Relaxed surfaces of Na4Mg2Cu6As4S12Se (I-42m)

Miller indices refer to the conventional cell with roughly a = 10.7 Å, c = 11.5 Å. A slab's termination, or an adsorbate's site, needn't be the most stable one. Unless it was free, the lattice is the bulk crystal's, which may come from another functional.

A (100) slab (8 As, 12 Cu, 4 Mg, 8 Na, 24 S and 2 Se atoms), relaxed in r2SCAN with the first 20 atoms held:
58
Lattice="10.6508 0 0 0 11.5284 0 0 0 26.0006" pbc="T T F"
S 4.145 1.959 11.518
S 1.68 4.343 11.477
S 8.971 7.185 11.477
S 6.506 9.57 11.518
S 9.512 1.421 12.017
S 1.139 10.107 12.017
Cu 5.325 5.764 12.735
As 2.724 2.887 12.939
As 7.927 8.641 12.939
Na 5.325 0 12.964
Na 0 5.764 13.037
As 8.05 2.877 13.062
As 2.601 8.651 13.062
Cu 0 0 13.265
S 4.186 4.343 13.983
S 6.464 7.185 13.983
S 7.005 1.421 14.524
S 9.47 3.805 14.482
S 1.181 7.723 14.482
S 3.646 10.107 14.524
Na 0 5.764 7.435
As 8.289 2.992 7.907
As 2.362 8.537 7.907
Cu 0 0 8.146
S 10.523 2.086 8.2
S 0.128 9.443 8.2
S 6.756 2.032 9.14
S 3.894 9.496 9.14
S 9.009 4.704 9.238
S 1.642 6.824 9.238
Na 2.594 0.108 10.178
Na 8.057 11.421 10.178
Se 5.325 5.764 10.346
Cu 5.515 3.358 10.444
Cu 3.04 5.682 10.447
Cu 7.611 5.846 10.447
Cu 5.135 8.17 10.444
Mg 10.458 3.085 10.454
Mg 0.193 8.443 10.454
Mg 5.133 2.679 15.547
Mg 5.518 8.849 15.547
Cu 8.365 0.082 15.554
Cu 0.19 2.406 15.556
Cu 10.461 9.122 15.556
Cu 2.286 11.447 15.554
Se 0 0 15.655
Na 7.919 5.656 15.822
Na 2.731 5.872 15.822
S 3.684 1.06 16.762
S 6.967 10.468 16.762
S 1.431 3.732 16.861
S 9.22 7.796 16.861
S 5.198 3.679 17.8
S 5.453 7.85 17.8
Cu 5.325 5.764 17.855
As 2.964 2.773 18.094
As 7.687 8.756 18.094
Na 5.325 0 18.565

A (110) slab (8 As, 12 Cu, 4 Mg, 8 Na, 24 S and 2 Se atoms), relaxed in r2SCAN with the first 22 atoms held:
58
Lattice="9.484 0 0 -2.4772 9.1547 0 0 0 29.8826" pbc="T T F"
S 1.19 1.555 12.846
Cu 4.85 3.547 12.871
S 7.054 3.65 12.948
Cu 2.157 5.608 12.871
S 1.681 7.762 12.948
Na 8.009 1.129 13.033
Na -1.003 8.026 13.033
S 4.047 2.372 14.559
S 1.232 4.526 14.559
Mg 4.742 0 14.941
As 1.755 2.293 14.854
Mg -1.239 4.577 14.941
As 5.258 6.87 15.028
S 7.551 6.949 15.324
S 4.736 9.103 15.324
S 7.661 3.185 16.935
Na 4.978 3.449 16.85
Na 2.029 5.706 16.85
S 1.073 8.227 16.935
Cu 8.138 1.031 17.011
S 4.694 6.133 17.037
Cu -1.131 8.124 17.011
As 1.87 2.992 7.229
S 4.131 2.812 7.561
S 1.482 5.108 7.654
Na -1.138 5.576 8.316
Mg 3.513 1.037 9.053
S 1.231 1.775 9.158
Na 8.12 0.85 9.251
Cu 4.896 3.755 9.445
S 7.074 3.352 9.469
Cu 2.466 5.835 9.481
S 1.864 7.996 9.501
S 7.329 6.435 10.841
Cu 5.093 6.244 10.915
Cu 1.898 2.666 11.07
As 8.213 4.395 11.124
Se 3.444 4.517 11.202
S 4.713 8.417 11.273
As 2.597 9.095 11.328
S 1.209 3.84 18.609
As -0.906 4.518 18.555
Se 6.947 9.095 18.68
Cu 5.402 7.243 18.812
As 2.232 8.972 18.759
Cu 1.59 1.667 18.967
S 3.825 1.858 19.042
Cu 8.447 1.258 20.401
S 7.845 3.418 20.381
S 1.093 7.93 20.414
Cu -1.084 8.333 20.438
Na 2.139 5.428 20.632
S 4.735 6.353 20.725
Mg 7.017 5.614 20.83
Na 4.843 0.998 21.566
S 7.462 0.531 22.229
S -1.85 7.389 22.321
As 5.374 7.569 22.653

A (101) slab (8 As, 12 Cu, 4 Mg, 8 Na, 24 S and 2 Se atoms), relaxed in r2SCAN with the first 22 atoms held:
58
Lattice="9.484 0 0 3.5034 8.8132 0 0 0 28.9994" pbc="T T F"
S 9.531 2.062 11.656
As 10.65 4.084 11.741
Cu 7.327 2.074 11.783
Se 5.981 4.058 11.783
Cu 4.634 6.043 11.783
As 7.735 8.541 11.825
S 6.524 0.022 11.911
Cu 4.543 3.083 13.389
S 3.668 1.062 13.499
Cu 7.327 4.972 13.545
S 9.531 5.091 13.497
S 3.709 6.923 13.584
Mg 10.723 7.276 13.739
Na 1.003 0.68 13.766
S 3.668 3.916 15.233
S 6.524 5.804 15.425
As 4.232 6.015 15.647
As 7.285 1.652 15.744
Na 10.487 3.854 15.695
Na 7.455 8.321 15.695
S 10.138 8.256 15.965
S 9.445 1.4 16.157
S 10.522 8.67 7.439
S 9.935 1.533 7.703
Na 10.611 4.19 7.76
Na 7.83 8.348 7.935
As 4.686 6.266 7.961
S 6.86 5.811 8.109
As 7.827 1.616 8.31
S 3.756 4.287 8.349
Mg 1.322 0.861 9.923
Na 11.067 7.324 9.863
S 4.272 7.296 10.025
S 3.761 1.143 10.064
Cu 7.374 4.958 10.07
S 9.567 5.103 10.079
Cu 4.381 3.263 10.186
Na 3.852 2.77 17.635
S 6.525 2.551 17.724
Mg 7.153 4.916 17.655
S 9.607 5.196 17.936
Cu 10.583 7.18 17.89
Cu 0.518 0.299 18.009
S 2.724 0.329 18.008
S 5.903 6.024 19.503
Se 11.697 8.581 19.485
As 7.197 7.935 19.648
Cu 3.655 6.266 19.653
Cu 6.593 1.853 19.762
As 10.055 3.868 19.815
S 2.872 4.134 19.788
Cu 4.22 8.605 20.528
Cu 10.828 6.809 20.587
Mg 3.783 2.208 21.072
S 2.65 0.032 21.466
S 9.632 5.248 21.485
S 5.986 2.18 21.784
Na 6.913 4.682 21.754

A (211) slab (12 As, 18 Cu, 6 Mg, 12 Na, 36 S and 3 Se atoms), relaxed in r2SCAN with the first 36 atoms held:
87
Lattice="9.484 0 0 1.0261 15.6618 0 0 0 28.4646" pbc="T T F"
Cu 4.85 7.547 11.812
S 7.054 7.674 11.83
As 4.808 3.572 12.059
As 5.258 11.498 12.106
S 6.967 3.148 12.291
S 7.551 11.709 12.327
Cu 5.66 15.358 12.25
S 1.19 5.788 12.747
S 1.232 9.217 12.821
Na 8.009 5.504 13.117
Mg 8.245 9.446 13.132
S 1.073 13.604 13.124
Cu 8.353 13.551 13.241
Cu 7.419 1.256 13.329
S 0.136 1.368 13.267
S 4.047 7.328 13.857
Na 1.475 3.525 14.202
As 1.755 7.401 14.154
S 4.694 11.817 14.221
As 2.193 15.313 14.209
Se 7.007 15.27 14.232
S 4.158 3.253 14.255
Na 2.029 11.353 14.263
Cu 5.569 13.622 15.136
Cu 4.634 1.327 15.223
Mg 4.742 5.432 15.333
Na 4.978 9.374 15.348
S 7.661 9.183 15.549
S 7.213 5.571 15.693
Cu 8.353 15.182 16.214
S 1.073 15.309 16.232
As 7.735 3.471 16.508
As 8.312 11.207 16.461
S 0.544 3.682 16.729
Cu 8.138 7.331 16.652
S 0.987 10.783 16.693
S 2.907 1.543 7.162
S 3.478 10.569 7.217
As 2.431 3.796 7.494
As 1.988 11.899 7.936
S 4.589 4.166 8.033
Cu 1.417 0.443 8.147
S 7.954 13.556 8.12
S 7.065 1.304 8.385
Na 5.497 12.471 8.521
S 7.128 6.311 8.635
Cu 4.362 9.276 8.707
Mg 4.757 1.844 8.811
S 6.518 9.699 8.939
Cu 4.985 6.062 9.024
Na 7.948 3.746 9.461
S 1.309 4.009 9.472
S 1.298 15.105 9.59
As 8.369 15.108 9.592
As 7.862 8.079 9.686
Na 8.493 11.461 9.721
Se 3.435 7.504 9.974
S 1.779 11.327 10.1
Cu 2.03 5.685 10.691
Na 1.336 1.686 10.851
Cu 2.296 9.333 10.865
Mg 2.357 13.525 11.054
S 4.064 1.562 11.216
S 4.833 13.574 11.179
S 3.849 1.18 17.25
Na 2.273 13.208 17.28
S 4.965 13.318 17.26
Mg 1.348 1.339 17.54
S 3.465 5.513 17.47
Cu 1.202 5.579 17.625
Cu 1.413 8.873 17.736
S 3.65 8.956 17.817
S 7.726 15.086 18.359
S 7.019 3.868 18.605
Cu 8.214 5.705 18.576
As 4.576 7.122 18.58
Cu 8.531 9.004 18.649
S 7.547 10.942 18.604
As 5.385 15.035 18.59
Na 3.595 3.174 19.143
Se 9.84 7.22 19.085
Mg 8.903 13.012 19.091
Na 3.962 11.436 19.222
Na 8.087 1.556 19.704
S 1.275 1.532 19.91
S 1.616 12.983 19.92
Cu 2.035 15.079 19.888
